Relaxed structures from a DFT study of gaseous SnH2F; name: fluorodihydridotin

They can include metastable forms and fragments. An ion may have rearranged or come apart. Learned potentials proposed many of the starting structures.

The neutral form of SnH2F (1 F, 2 H and 1 Sn atoms, doublet), relaxed in ωB97X-D3(BJ):
4
pbc="F F F"
Sn -0.368 0.009 -0.36
H 0.9 -0.974 -0.975
H 0.109 1.639 -0.094
F -0.64 -0.674 1.429

The cation of SnH2F (1 F, 2 H and 1 Sn atoms, charge +1, singlet), relaxed in ωB97X-D3(BJ):
4
pbc="F F F"
Sn 0.07 0.07 -0.137
H 0.773 -1.093 -1.108
H -0.149 1.726 -0.132
F -0.695 -0.702 1.377

The anion of SnH2F (1 F, 2 H and 1 Sn atoms, charge -1, singlet), relaxed in ωB97X-D3(BJ):
4
pbc="F F F"
Sn -0.602 -0.024 -0.466
H 0.954 -0.821 -0.898
H 0.235 1.527 -0.097
F -0.587 -0.683 1.461
